Relaxed structures from a DFT study of interstitial H in amorphous In-Ga-Zn oxide (In:Ga:Zn = 1:1:4)

They can include metastable forms and reference structures, such as a clean host or a free molecule. Learned potentials proposed many of the starting structures, and made any amorphous part.

A periodic cell (Ga12HIn12O84Zn48, charge +1), relaxed in HSE06:
157
Lattice="12.4919 0 0 0 12.4919 0 0 0 12.4919" pbc="T T T"
Ga 2.5 2.089 0.084
O 2.894 4.672 0.096
Zn 0.571 7.032 0.126
O 1.965 0.328 0.239
O 9.618 6.028 0.346
O 5.398 7.497 0.346
Zn 5.423 10.821 0.266
O 5.67 0.259 0.398
O 6.411 4.538 0.431
In 7.427 6.313 0.356
Zn 3.791 6.485 0.434
O 11.277 0.831 0.764
O 8.524 2.177 0.827
O 9.645 9.063 0.907
O 8.437 11.804 1.071
Zn 11.611 9.692 1.321
Zn 2.752 11.334 1.333
Zn 0.421 0.302 1.547
Ga 7.34 3.36 1.54
O 3.289 2.468 1.738
O 0.836 10.843 1.789
Zn 4.909 1.221 1.888
Ga 3.052 4.291 1.898
In 9.656 0.81 2.009
O 0.188 6.676 2.025
Zn 10.139 5.342 2.115
Zn 5.611 8.333 2.092
O 7.35 7.383 2.152
O 5.698 10.239 2.154
O 3.663 6.026 2.31
Ga 8.95 8.288 2.402
Zn 7.458 11.105 2.544
O 6.079 2.551 2.628
O 8.321 4.513 2.614
O 3.604 12.436 2.737
O 0.732 1.477 3.133
O 10.721 11.89 3.119
O 1.756 4.378 3.196
In 1.853 6.596 3.234
O 11.583 9.184 3.224
O 9.714 6.909 3.264
H 4.322 7.089 3.384
O 2.095 8.694 3.397
Ga 0.79 9.928 3.413
Zn 0.161 3.313 3.513
O 8.495 9.689 3.54
O 11.03 4.316 3.601
Zn 7.474 5.959 3.62
Zn 11.561 7.253 3.581
Zn 4.923 11.367 3.628
Zn 2.65 1.44 3.68
O 9.04 1.725 3.794
O 4.765 7.842 3.865
O 6.659 12.258 3.88
Zn 12.132 0.194 4.116
Zn 9.244 3.585 4.131
Zn 10.267 10.386 4.159
Ga 5.706 3.248 4.303
O 5.889 5.024 4.332
O 3.934 2.818 4.71
Ga 7.714 0.915 4.811
O 0.676 11.065 4.805
Zn 3.315 8.845 4.885
Zn 7.305 8.985 4.856
O 2.742 6.242 5.065
Zn 2.518 4.258 5.157
O 7.159 7.175 5.157
O 3.982 10.703 5.225
Zn 5.196 6.461 5.353
O 6.892 2.437 5.496
O 11.754 6.939 5.507
O 0.517 3.68 5.576
O 2.296 0.985 5.691
O 9.159 4.801 5.77
O 11.722 0.674 5.906
In 11.286 4.885 5.889
Zn 2.241 11.555 5.854
O 8.744 0.067 6.115
O 10.472 9.962 6.077
O 6.857 10.168 6.191
Zn 0.686 1.893 6.35
Zn 3.942 1.727 6.364
Ga 11.046 8.238 6.623
O 2.453 8.48 6.56
Ga 5.274 10.934 6.558
Zn 11.904 11.246 6.65
In 8.051 6.352 6.775
O 5.211 0.256 6.874
Ga 10.166 0.946 6.883
Zn 8.085 3.311 6.937
Ga 2.743 6.645 6.904
Zn 8.594 10.787 6.867
O 2.919 4.679 7.126
O 10.068 2.729 7.175
O 4.622 6.721 7.201
O 9.569 7.567 7.439
O 1.181 11.216 7.53
O 6.885 4.798 7.642
Zn 4.842 4.545 7.874
O 11.958 4.954 8.013
O 4.528 2.527 8.122
Zn 1.317 4.144 8.075
O 12.093 8.505 8.143
O 4.551 10.122 8.052
Ga 5.965 1.302 8.24
In 1.582 9.241 8.22
O 10.856 12.28 8.177
O 7.637 1.927 8.303
O 0.612 2.192 8.318
Zn 5.239 8.266 8.28
O 7.107 7.525 8.434
Zn 11.306 3.116 8.621
O 1.836 6.934 8.665
O 8.35 10.407 8.734
Zn 0.673 0.218 8.781
Zn 3.928 11.67 8.919
In 12.162 6.673 9.234
In 8.881 8.448 9.308
O 2.636 0.381 9.538
Zn 3.028 2.403 9.521
In 7.05 5.72 9.606
Zn 9.852 11.613 9.635
O 5.619 12.485 9.568
O 2.262 4.266 9.793
O 5.077 5.069 9.959
Zn 7.159 11.368 9.969
In 3.246 6.172 10.064
O 4.382 8.041 10.074
In 8.463 2.394 10.177
O 8.604 4.512 10.2
O 10.29 7.138 10.162
O 1.557 9.905 10.196
O 10.579 2.651 10.342
O 12.456 12.132 10.585
O 8.548 0.215 10.678
O 10.083 9.995 10.748
Zn 12.102 10.109 10.829
O 7.567 7.274 11.013
O 6.626 2.316 11.123
Zn 10.155 5.253 11.071
Zn 1.986 11.756 11.074
Zn 5.185 0.978 11.172
O 12.269 5.72 11.172
Zn 5.957 8.42 11.192
Zn 2.975 8.981 11.237
O 3.843 2.336 11.334
In 11.797 1.442 11.425
Zn 5.32 3.756 11.468
Zn 1.215 4.454 11.452
O 6.832 10.165 11.508
O 2.364 7.208 11.773
O 0.855 2.681 12.021
Zn 10.347 7.824 12.005
O 12.131 8.718 12.236
Zn 8.774 10.435 12.214
O 3.543 10.539 12.223
Zn 7.566 0.736 12.402

A periodic cell (Ga12HIn12O84Zn48, charge -1), relaxed in r2SCAN:
157
Lattice="12.4919 0 0 0 12.4919 0 0 0 12.4919" pbc="T T T"
Zn 0.688 6.604 0.112
O 6.585 4.449 0.236
O 1.836 0.138 0.258
O 9.608 5.89 0.263
O 5.53 7.473 0.302
Zn 5.419 10.8 0.264
O 5.699 0.289 0.408
In 7.44 6.345 0.355
O 1.266 4.732 0.549
Zn 3.973 6.408 0.521
O 8.424 2.072 0.694
O 11.34 1.016 0.824
H 4.024 4.718 0.774
O 9.723 8.895 0.948
O 8.505 11.7 1.106
Zn 2.73 11.247 1.417
Ga 7.354 3.325 1.488
Zn 11.951 9.026 1.459
O 3.032 2.42 1.621
Ga 2.661 4.237 1.585
Zn 0.307 0.123 1.652
Zn 4.819 1.279 1.866
O 0.85 10.724 1.868
In 9.654 0.801 1.978
Zn 10.168 5.262 2.002
O 0.28 7.107 2.1
O 5.651 10.223 2.123
O 7.317 7.369 2.188
Zn 5.426 8.263 2.205
O 3.904 6.832 2.407
O 5.979 2.643 2.531
Ga 8.914 8.278 2.489
O 8.329 4.472 2.557
Zn 7.418 11.052 2.558
O 3.593 12.471 2.724
O 0.747 1.523 3.131
O 9.823 6.842 3.104
O 1.918 4.608 3.226
In 2.002 6.876 3.221
O 10.782 11.975 3.153
Zn 0.26 3.416 3.446
O 11.588 9.196 3.404
O 11.061 4.294 3.462
O 8.464 9.721 3.557
Ga 0.76 10.017 3.595
Zn 4.902 11.345 3.612
Zn 2.64 1.435 3.727
O 8.982 1.748 3.701
Zn 7.683 5.967 3.667
Zn 11.572 7.215 3.711
O 2.183 8.923 3.671
O 6.616 12.327 3.797
Zn 9.286 3.579 4.074
Zn 10.208 10.444 4.129
Zn 12.098 0.362 4.197
Ga 5.721 3.314 4.248
Zn 4.783 6.478 4.238
O 5.173 8.39 4.292
O 6.021 5.094 4.374
O 3.968 2.846 4.691
Ga 7.699 0.923 4.777
Zn 6.948 8.985 4.799
O 0.644 11.232 4.914
O 2.967 6.352 5.045
O 7.796 7.33 4.996
Zn 2.553 4.302 5.107
Zn 3.519 9.03 5.073
O 3.994 10.969 5.312
O 6.896 2.472 5.421
O 0.493 3.708 5.473
O 11.731 6.905 5.601
O 2.329 1.09 5.746
O 9.111 4.75 5.688
In 11.226 4.819 5.943
O 8.797 0.081 6.024
O 11.721 0.767 5.992
Zn 2.246 11.661 5.955
O 10.442 9.997 6.09
O 6.9 10.312 6.136
Zn 4.025 1.802 6.405
Zn 0.708 1.988 6.368
Ga 10.952 8.254 6.635
O 2.54 8.504 6.642
Ga 5.364 11.112 6.593
In 7.943 6.384 6.719
Zn 11.883 11.293 6.688
Zn 8.633 10.785 6.82
Ga 10.115 1.009 6.918
Zn 8.066 3.33 6.888
Ga 2.777 6.659 6.918
O 2.811 4.684 7.016
O 5.225 0.39 7.083
O 10.124 2.813 7.17
O 9.593 7.426 7.522
O 6.864 4.795 7.628
O 1.177 11.234 7.596
Zn 4.815 4.599 7.894
O 4.383 6.597 7.859
O 11.96 4.917 8
O 4.616 10.175 8.013
Zn 1.331 4.206 8.119
O 12.015 8.608 8.142
O 7.747 1.844 8.171
O 4.488 2.637 8.19
O 10.799 12.326 8.199
O 0.664 2.204 8.339
Zn 5.21 8.343 8.329
In 1.548 9.226 8.27
O 7.044 7.561 8.375
Ga 5.986 1.486 8.549
Zn 11.347 3.109 8.66
O 1.697 6.962 8.673
O 8.385 10.402 8.722
Zn 0.711 0.243 8.823
Zn 3.953 11.695 8.898
In 12.069 6.704 9.17
In 8.851 8.425 9.319
O 2.652 0.345 9.62
Zn 2.948 2.407 9.581
In 7.052 5.739 9.591
Zn 9.891 11.553 9.659
O 5.617 12.411 9.667
O 2.351 4.332 9.795
In 3.348 6.295 9.912
Zn 7.176 11.323 9.948
In 8.472 2.362 10.104
O 8.607 4.473 10.101
O 5.123 5.132 10.087
O 4.395 8.234 10.148
O 10.256 7.151 10.174
O 10.574 2.599 10.338
O 1.553 9.79 10.295
O 6.385 2.341 10.444
O 12.397 11.961 10.536
O 8.551 0.23 10.672
O 10.11 9.984 10.797
Zn 12.091 9.917 10.888
Zn 10.158 5.155 10.966
O 12.116 5.546 10.967
O 7.615 7.318 10.962
Zn 1.949 11.613 11.075
Zn 5.143 0.97 11.212
Zn 0.991 4.229 11.197
Zn 6.001 8.47 11.199
In 11.719 1.254 11.361
O 1.002 2.323 11.359
O 3.827 2.367 11.421
Zn 5.361 3.733 11.391
Zn 2.965 8.88 11.39
O 6.909 10.195 11.562
O 2.545 7.006 11.818
Zn 10.381 7.651 12.052
O 12.239 8.392 12.169
Zn 8.865 10.265 12.312
O 3.537 10.478 12.311
Zn 7.606 0.489 12.392
Ga 2.377 1.851 12.475

A periodic cell (Ga12HIn12O84Zn48, charge -1), relaxed in HSE06:
157
Lattice="12.4919 0 0 0 12.4919 0 0 0 12.4919" pbc="T T T"
Zn 0.706 6.626 0.114
O 1.833 0.15 0.256
O 6.591 4.454 0.25
O 9.591 5.909 0.257
In 7.433 6.346 0.347
O 5.541 7.477 0.307
Zn 5.419 10.81 0.27
O 5.698 0.298 0.402
O 1.291 4.761 0.546
Zn 3.97 6.434 0.521
O 8.426 2.073 0.721
O 11.323 0.989 0.81
H 4.043 4.725 0.806
O 9.713 8.896 0.947
O 8.5 11.709 1.117
Zn 2.724 11.258 1.407
Ga 7.356 3.328 1.499
Zn 11.956 9.03 1.461
O 3.024 2.431 1.611
Ga 2.667 4.246 1.59
Zn 0.306 0.134 1.651
Zn 4.81 1.293 1.852
O 0.854 10.731 1.878
In 9.655 0.796 1.981
Zn 10.148 5.268 1.998
O 0.302 7.116 2.112
O 5.645 10.228 2.127
O 7.319 7.356 2.179
Zn 5.431 8.267 2.211
O 3.892 6.846 2.406
O 5.979 2.643 2.532
Ga 8.908 8.27 2.478
O 8.331 4.465 2.568
Zn 7.415 11.047 2.567
O 3.594 12.481 2.72
O 0.735 1.521 3.138
O 9.823 6.848 3.097
O 1.923 4.615 3.226
In 2.009 6.883 3.229
O 10.774 11.977 3.157
Zn 0.264 3.427 3.445
O 11.067 4.299 3.442
O 11.592 9.201 3.399
O 8.461 9.705 3.551
Ga 0.757 10.019 3.597
Zn 4.904 11.364 3.612
Zn 2.628 1.427 3.73
O 8.997 1.743 3.702
Zn 7.659 5.962 3.657
Zn 11.566 7.223 3.7
O 2.165 8.917 3.695
O 6.624 12.326 3.806
Zn 9.313 3.577 4.069
Zn 10.204 10.434 4.122
Zn 12.089 0.354 4.207
Ga 5.718 3.307 4.246
Zn 4.772 6.48 4.237
O 5.175 8.387 4.298
O 6.001 5.085 4.355
O 3.97 2.844 4.698
Ga 7.709 0.926 4.769
Zn 6.956 8.967 4.813
O 0.638 11.227 4.915
O 7.779 7.301 5.006
Zn 2.554 4.307 5.107
O 2.959 6.356 5.05
Zn 3.517 9.028 5.077
O 3.994 10.966 5.31
O 6.897 2.467 5.412
O 0.479 3.715 5.474
O 11.728 6.909 5.592
O 2.323 1.091 5.746
O 9.148 4.74 5.701
In 11.243 4.843 5.942
Zn 2.238 11.663 5.949
O 8.788 0.081 6.025
O 11.719 0.764 6.002
O 10.444 9.984 6.086
O 6.905 10.314 6.133
Zn 4.022 1.794 6.405
Zn 0.698 1.992 6.364
Ga 10.953 8.25 6.631
Ga 5.364 11.096 6.586
In 7.967 6.364 6.717
O 2.557 8.499 6.665
Zn 11.88 11.289 6.698
Zn 8.634 10.786 6.833
Ga 10.111 0.989 6.918
Zn 8.067 3.317 6.888
Ga 2.778 6.655 6.926
O 2.802 4.689 7.015
O 5.185 0.364 7.113
O 10.1 2.78 7.19
O 9.591 7.426 7.51
O 6.877 4.795 7.62
O 1.182 11.224 7.597
Zn 4.821 4.6 7.895
O 4.378 6.585 7.866
O 11.951 4.92 7.997
O 4.631 10.167 8.009
Zn 1.327 4.214 8.125
O 12.025 8.581 8.13
O 7.724 1.838 8.175
O 4.493 2.637 8.189
O 10.763 12.28 8.177
O 0.666 2.209 8.334
Zn 5.213 8.331 8.326
In 1.538 9.218 8.264
O 7.053 7.534 8.369
Ga 5.977 1.482 8.558
Zn 11.342 3.099 8.65
O 1.697 6.954 8.677
O 8.377 10.372 8.736
Zn 0.751 0.245 8.827
Zn 3.983 11.72 8.865
In 12.072 6.697 9.169
In 8.838 8.402 9.299
O 2.671 0.349 9.621
Zn 2.965 2.422 9.587
In 7.054 5.725 9.581
Zn 9.874 11.546 9.665
O 5.627 12.417 9.675
O 2.352 4.34 9.797
In 3.352 6.296 9.906
Zn 7.176 11.315 9.964
In 8.471 2.354 10.083
O 8.603 4.462 10.092
O 5.13 5.138 10.088
O 4.408 8.222 10.145
O 10.259 7.169 10.159
O 10.563 2.555 10.319
O 1.552 9.794 10.276
O 6.394 2.341 10.455
O 12.412 11.988 10.529
O 8.537 0.23 10.671
O 10.125 10.002 10.816
Zn 12.098 9.932 10.892
Zn 10.135 5.184 10.965
O 12.104 5.552 10.954
O 7.612 7.294 10.951
Zn 1.963 11.621 11.071
Zn 5.141 0.977 11.211
Zn 0.993 4.248 11.204
Zn 6.012 8.459 11.2
In 11.726 1.26 11.365
O 0.986 2.344 11.387
O 3.825 2.372 11.425
Zn 5.378 3.739 11.391
Zn 2.975 8.893 11.36
O 6.904 10.189 11.57
O 2.558 7.015 11.8
Zn 10.377 7.674 12.039
O 12.239 8.398 12.174
Zn 8.867 10.277 12.32
O 3.534 10.488 12.302
Zn 7.612 0.503 12.404
Ga 2.372 1.86 12.472

A periodic cell (Ga12HIn12O84Zn48, charge -1), relaxed in r2SCAN:
157
Lattice="12.4919 0 0 0 12.4919 0 0 0 12.4919" pbc="T T T"
Ga 2.482 2.121 0.08
Zn 0.602 7.01 0.134
O 1.952 0.341 0.235
O 2.787 4.598 0.22
O 9.639 6.039 0.337
In 7.416 6.278 0.324
Zn 5.39 10.814 0.257
O 5.607 0.252 0.438
Zn 3.854 6.305 0.363
O 5.379 7.45 0.355
O 6.423 4.496 0.559
O 11.282 0.786 0.767
O 8.534 2.115 0.814
O 9.65 9.081 0.937
O 8.389 11.76 1.094
Zn 2.736 11.321 1.334
Zn 11.587 9.71 1.362
Zn 0.437 0.301 1.557
Ga 7.376 3.297 1.599
O 3.293 2.4 1.744
O 0.813 10.832 1.797
In 9.649 0.743 2.01
Zn 4.921 1.173 2.015
Ga 3.095 4.208 1.997
Zn 10.243 5.296 2.022
O 0.314 6.659 2.055
O 7.356 7.349 2.12
Zn 5.513 8.249 2.102
O 5.696 10.206 2.089
O 3.872 5.896 2.362
Ga 8.923 8.283 2.417
O 8.488 4.414 2.57
Zn 7.44 11.033 2.587
O 6.145 2.475 2.702
O 3.574 12.35 2.755
O 10.714 11.777 3.093
O 0.72 1.45 3.159
In 2.044 6.652 3.191
O 9.738 6.873 3.223
O 11.61 9.118 3.263
O 1.888 4.397 3.397
O 2.207 8.758 3.381
Ga 0.814 9.9 3.43
O 11.097 4.325 3.48
H 6.22 4.878 3.53
Zn 0.235 3.327 3.626
Zn 7.795 5.914 3.571
Zn 11.613 7.162 3.575
O 8.404 9.602 3.618
Zn 4.886 11.221 3.609
Zn 2.619 1.33 3.714
O 9.081 1.647 3.824
O 6.608 12.223 3.884
O 5.073 8.247 3.995
Zn 12.093 0.146 4.107
Zn 9.381 3.505 4.101
Zn 10.204 10.295 4.155
Ga 5.729 3.369 4.346
O 3.981 2.549 4.535
Zn 5.06 6.323 4.454
Zn 6.842 8.823 4.684
Ga 7.664 0.906 4.8
O 0.667 11.041 4.825
Zn 3.415 8.792 4.939
O 3.038 6.534 5.015
O 7.093 6.934 5.033
Zn 2.947 4.297 5.116
O 3.954 10.744 5.276
O 6.945 2.483 5.482
O 4.991 4.684 5.513
O 11.728 6.926 5.529
O 0.234 3.544 5.599
O 9.116 4.776 5.703
O 2.239 0.959 5.781
O 11.652 0.598 5.9
Zn 2.225 11.519 5.903
In 11.213 4.881 5.964
O 8.651 0.023 6.141
O 10.417 9.948 6.078
O 6.816 10.033 6.14
Zn 3.956 1.681 6.295
Zn 0.613 1.848 6.383
Ga 5.312 10.946 6.547
Ga 10.977 8.221 6.628
O 2.515 8.503 6.651
Zn 11.866 11.201 6.668
In 7.944 6.355 6.758
Zn 8.526 10.67 6.782
O 5.271 0.283 6.851
Ga 10.098 0.89 6.883
Zn 8.092 3.293 6.944
O 2.493 4.77 6.923
Ga 2.704 6.648 6.912
O 10.008 2.679 7.197
Zn 4.946 4.596 7.443
O 9.5 7.529 7.441
O 1.134 11.196 7.565
O 6.97 4.772 7.753
O 4.33 6.503 7.889
O 4.508 2.618 8.039
Zn 1.188 4.11 8.097
O 11.826 4.943 8.09
O 4.61 10.163 8.072
Ga 5.927 1.353 8.245
O 11.987 8.562 8.15
O 10.833 12.274 8.205
In 1.514 9.214 8.284
O 7.606 1.949 8.356
O 0.514 2.17 8.364
O 7.011 7.528 8.418
Zn 5.172 8.29 8.352
Zn 11.22 3.087 8.647
O 1.684 7.004 8.739
O 8.314 10.404 8.706
Zn 0.634 0.21 8.791
Zn 3.884 11.659 8.921
In 12.115 6.694 9.27
In 8.817 8.434 9.33
O 2.621 0.404 9.524
Zn 3.062 2.463 9.485
O 5.57 0.028 9.569
Zn 9.807 11.591 9.63
O 2.287 4.296 9.736
In 6.979 5.735 9.661
In 3.351 6.226 9.881
Zn 7.116 11.386 9.929
O 10.253 7.132 10.185
O 4.349 8.2 10.153
In 8.417 2.404 10.251
O 1.503 9.906 10.266
O 10.534 2.71 10.406
O 8.519 4.53 10.375
O 5.133 5.242 10.46
O 12.436 12.124 10.598
O 8.519 0.198 10.693
O 10.056 9.994 10.766
Zn 12.065 10.113 10.878
O 7.579 7.363 11.02
Zn 10.181 5.201 11.081
Zn 1.976 11.757 11.076
Zn 5.119 0.946 11.208
O 6.587 2.265 11.203
O 12.236 5.693 11.214
Zn 5.926 8.453 11.242
O 3.823 2.354 11.319
Zn 2.907 8.942 11.321
In 11.784 1.446 11.424
Zn 1.255 4.493 11.412
O 6.817 10.203 11.495
Zn 5.332 3.716 11.605
O 2.387 7.131 11.789
O 0.845 2.7 11.962
Zn 10.34 7.811 12.032
Zn 8.741 10.421 12.217
O 3.501 10.545 12.221
O 12.122 8.697 12.278
Zn 7.506 0.69 12.429

A periodic cell (Ga12HIn12O84Zn48, charge -1), relaxed in HSE06:
157
Lattice="12.4919 0 0 0 12.4919 0 0 0 12.4919" pbc="T T T"
Ga 2.478 2.13 0.072
Zn 0.614 7.02 0.136
O 1.948 0.351 0.241
O 2.758 4.595 0.212
O 9.602 6.073 0.311
In 7.394 6.303 0.336
Zn 5.39 10.832 0.27
O 5.616 0.268 0.442
Zn 3.839 6.319 0.367
O 5.385 7.451 0.364
O 6.447 4.506 0.538
O 11.277 0.793 0.774
O 8.523 2.122 0.856
O 9.657 9.101 0.939
O 8.396 11.774 1.112
Zn 2.729 11.33 1.335
Zn 11.602 9.699 1.368
Zn 0.432 0.304 1.565
Ga 7.366 3.314 1.614
O 3.275 2.415 1.736
O 0.816 10.832 1.81
In 9.654 0.749 2.02
Zn 4.905 1.197 2.006
Ga 3.062 4.218 1.985
Zn 10.204 5.289 1.967
O 0.358 6.686 2.068
O 7.366 7.37 2.119
Zn 5.524 8.267 2.111
O 5.694 10.219 2.099
O 3.846 5.897 2.332
Ga 8.935 8.296 2.407
O 8.453 4.432 2.591
Zn 7.44 11.037 2.598
O 6.116 2.512 2.704
O 3.578 12.363 2.755
O 10.713 11.792 3.105
O 0.714 1.445 3.165
In 2.071 6.665 3.199
O 9.748 6.877 3.188
O 11.093 4.298 3.343
O 11.619 9.112 3.265
O 1.891 4.407 3.405
O 2.211 8.764 3.396
Ga 0.816 9.897 3.437
H 6.155 4.925 3.527
Zn 0.225 3.344 3.595
Zn 7.822 5.951 3.575
Zn 11.614 7.145 3.562
O 8.415 9.601 3.614
Zn 4.891 11.249 3.617
Zn 2.608 1.332 3.717
O 9.087 1.656 3.824
O 6.617 12.239 3.888
O 5.102 8.238 4.006
Zn 12.095 0.146 4.126
Zn 9.43 3.518 4.072
Zn 10.218 10.293 4.152
Ga 5.712 3.358 4.361
O 3.971 2.547 4.547
Zn 5.098 6.302 4.453
Zn 6.863 8.816 4.697
Ga 7.679 0.914 4.796
O 0.662 11.031 4.827
Zn 3.433 8.782 4.939
O 3.086 6.549 5.002
Zn 2.963 4.311 5.112
O 7.121 6.93 5.06
O 3.953 10.741 5.277
O 6.94 2.478 5.479
O 4.984 4.661 5.543
O 11.707 6.916 5.528
O 0.122 3.514 5.559
O 9.155 4.77 5.71
O 2.224 0.961 5.786
O 11.646 0.581 5.918
Zn 2.213 11.52 5.899
In 11.219 4.902 6.029
O 8.646 0.027 6.143
O 10.418 9.937 6.079
O 6.817 10.047 6.136
Zn 3.943 1.671 6.3
Zn 0.591 1.859 6.369
Ga 5.303 10.928 6.549
Ga 10.975 8.218 6.626
O 2.514 8.486 6.657
Zn 11.861 11.196 6.689
In 7.974 6.333 6.763
Zn 8.524 10.677 6.792
O 5.226 0.258 6.887
Ga 10.095 0.874 6.893
Zn 8.097 3.271 6.942
O 2.349 4.816 6.855
Ga 2.701 6.642 6.897
O 9.989 2.65 7.23
O 9.501 7.525 7.44
Zn 5.006 4.59 7.465
O 1.139 11.18 7.571
O 7.006 4.769 7.756
O 4.309 6.464 7.89
O 4.507 2.617 8.042
Zn 1.178 4.115 8.129
O 11.809 4.941 8.128
O 11.998 8.54 8.136
O 4.612 10.139 8.069
O 10.809 12.243 8.202
Ga 5.911 1.341 8.25
In 1.51 9.2 8.277
O 7.582 1.937 8.359
O 0.523 2.169 8.351
O 7.018 7.498 8.417
Zn 5.173 8.259 8.351
Zn 11.22 3.057 8.656
O 8.305 10.377 8.717
Zn 0.673 0.208 8.798
O 1.683 7.011 8.766
Zn 3.908 11.656 8.912
In 12.127 6.7 9.28
In 8.804 8.417 9.313
O 2.639 0.395 9.531
Zn 3.076 2.461 9.497
O 5.574 0.026 9.582
Zn 9.793 11.577 9.637
O 2.298 4.301 9.733
In 6.999 5.718 9.667
In 3.354 6.224 9.879
Zn 7.112 11.372 9.947
In 8.421 2.386 10.227
O 10.259 7.157 10.168
O 4.361 8.18 10.15
O 1.514 9.904 10.247
O 8.551 4.51 10.318
O 10.522 2.618 10.39
O 5.143 5.23 10.422
O 12.452 12.127 10.598
O 8.504 0.181 10.701
O 10.064 9.996 10.78
Zn 12.078 10.118 10.875
O 7.577 7.342 11.013
Zn 10.152 5.258 11.067
Zn 1.988 11.759 11.083
Zn 5.138 0.962 11.213
O 6.611 2.272 11.199
O 12.229 5.707 11.212
Zn 5.933 8.442 11.245
O 3.833 2.357 11.326
Zn 2.916 8.947 11.299
In 11.787 1.426 11.436
Zn 1.24 4.489 11.4
O 6.81 10.195 11.511
Zn 5.354 3.722 11.59
O 2.399 7.134 11.78
O 0.848 2.684 11.925
Zn 10.331 7.858 12.01
Zn 8.741 10.443 12.225
O 3.501 10.55 12.223
O 12.129 8.702 12.275
Zn 7.519 0.707 12.445

A periodic cell (Ga12HIn12O84Zn48, charge -1), relaxed in r2SCAN:
157
Lattice="12.4919 0 0 0 12.4919 0 0 0 12.4919" pbc="T T T"
Zn 0.679 6.539 0.13
O 1.864 0.101 0.247
Zn 5.426 10.813 0.24
O 5.632 0.257 0.346
O 9.682 5.95 0.344
O 6.697 4.54 0.372
In 7.509 6.404 0.403
O 5.465 7.537 0.428
O 1.277 4.651 0.509
O 11.369 0.955 0.84
O 8.6 2.107 0.767
O 4.165 4.766 0.768
Zn 3.735 6.768 0.773
O 9.724 8.93 0.934
O 8.471 11.767 1.083
H 4.988 4.705 1.289
Zn 12.028 8.975 1.44
Zn 2.764 11.212 1.405
Ga 7.471 3.323 1.506
Zn 0.361 0.104 1.637
O 3.016 2.341 1.589
Ga 2.595 4.145 1.618
Zn 4.792 1.252 1.783
O 0.876 10.697 1.866
In 9.686 0.788 2.018
Zn 10.208 5.329 2.113
O 0.277 7.077 2.091
O 5.734 10.322 2.11
O 7.398 7.412 2.225
Zn 5.589 8.384 2.165
O 6.083 2.505 2.459
Ga 9.02 8.298 2.494
O 8.437 4.436 2.633
Zn 7.489 11.098 2.583
O 3.602 12.436 2.727
In 2.307 6.917 2.915
O 0.733 1.517 3.135
O 10.766 11.932 3.175
O 1.908 4.555 3.261
O 9.789 6.874 3.311
O 11.56 9.173 3.375
Zn 0.274 3.408 3.537
O 11.097 4.348 3.599
Zn 7.657 5.925 3.627
O 8.456 9.67 3.619
Ga 0.731 9.991 3.588
Zn 4.944 11.379 3.626
Zn 2.634 1.408 3.684
Zn 11.676 7.186 3.712
O 2.099 8.848 3.713
O 9.075 1.71 3.812
O 5.831 5.04 3.777
O 6.683 12.277 3.903
Ga 5.732 3.272 4.121
O 5.102 8.437 4.057
Zn 12.095 0.343 4.179
Zn 9.319 3.554 4.168
Zn 10.218 10.416 4.157
O 3.996 2.801 4.618
Zn 5.102 6.549 4.657
Zn 6.921 8.939 4.717
Ga 7.711 0.952 4.84
O 0.645 11.217 4.899
Zn 2.668 4.354 5.044
O 3.179 6.394 4.981
Zn 3.485 8.993 5.014
O 7.073 7.051 5.123
O 4.001 10.907 5.305
O 6.934 2.572 5.383
O 0.518 3.71 5.556
O 11.774 6.947 5.625
O 2.327 1.051 5.712
O 9.133 4.824 5.751
In 11.268 4.873 5.924
Zn 2.26 11.623 5.938
O 11.718 0.761 5.975
O 10.464 10.029 6.099
O 8.722 0.104 6.168
O 6.884 10.138 6.171
Zn 4.011 1.781 6.313
Zn 0.726 1.959 6.369
Ga 11 8.291 6.641
Ga 5.375 11.037 6.572
O 2.64 8.49 6.664
Zn 11.915 11.293 6.666
O 5.373 0.377 6.786
In 7.979 6.4 6.79
Zn 8.603 10.741 6.809
Ga 10.144 0.985 6.939
Zn 8.087 3.369 6.939
Ga 2.853 6.642 6.887
O 2.858 4.683 6.958
O 10.069 2.78 7.21
O 9.515 7.615 7.433
O 1.194 11.198 7.579
O 6.863 4.806 7.653
Zn 4.839 4.539 7.945
O 4.431 6.561 7.875
Zn 1.327 4.216 8.015
O 11.946 4.923 8.004
O 4.48 2.55 8.128
O 4.675 10.187 8.066
O 12.024 8.595 8.174
O 10.884 12.336 8.227
Ga 5.951 1.353 8.261
O 7.625 1.982 8.295
O 0.676 2.182 8.337
In 1.564 9.187 8.253
Zn 5.226 8.319 8.368
O 7.066 7.554 8.455
O 1.726 6.939 8.649
Zn 11.349 3.109 8.659
O 8.379 10.451 8.72
Zn 0.637 0.2 8.816
Zn 3.912 11.595 9.003
In 12.112 6.689 9.205
In 8.848 8.478 9.349
Zn 2.873 2.36 9.527
O 5.624 0.004 9.552
O 2.619 0.288 9.603
In 7.035 5.738 9.649
O 2.321 4.302 9.717
Zn 9.897 11.566 9.657
In 3.36 6.233 9.933
Zn 7.191 11.395 9.97
O 8.616 4.509 10.137
O 5.132 5.02 10.094
O 10.239 7.132 10.139
In 8.446 2.399 10.193
O 4.41 8.182 10.173
O 10.564 2.605 10.337
O 1.558 9.791 10.261
O 12.359 11.932 10.562
O 8.589 0.229 10.682
O 10.071 9.948 10.78
Zn 12.075 9.911 10.871
Zn 10.162 5.175 11.017
O 12.121 5.532 10.987
O 7.583 7.329 11.031
Zn 5.155 1.014 11.131
Zn 1.9 11.592 11.074
O 6.613 2.312 11.164
Zn 0.994 4.185 11.153
O 0.98 2.27 11.317
O 3.793 2.348 11.332
Zn 5.971 8.475 11.263
In 11.669 1.242 11.374
Zn 2.93 8.857 11.359
O 6.898 10.202 11.522
Zn 5.328 3.776 11.592
O 2.486 6.993 11.751
Zn 10.393 7.696 12.019
O 12.25 8.393 12.127
Zn 8.846 10.332 12.309
O 3.548 10.416 12.309
Zn 7.55 0.674 12.403
Ga 2.381 1.817 12.412
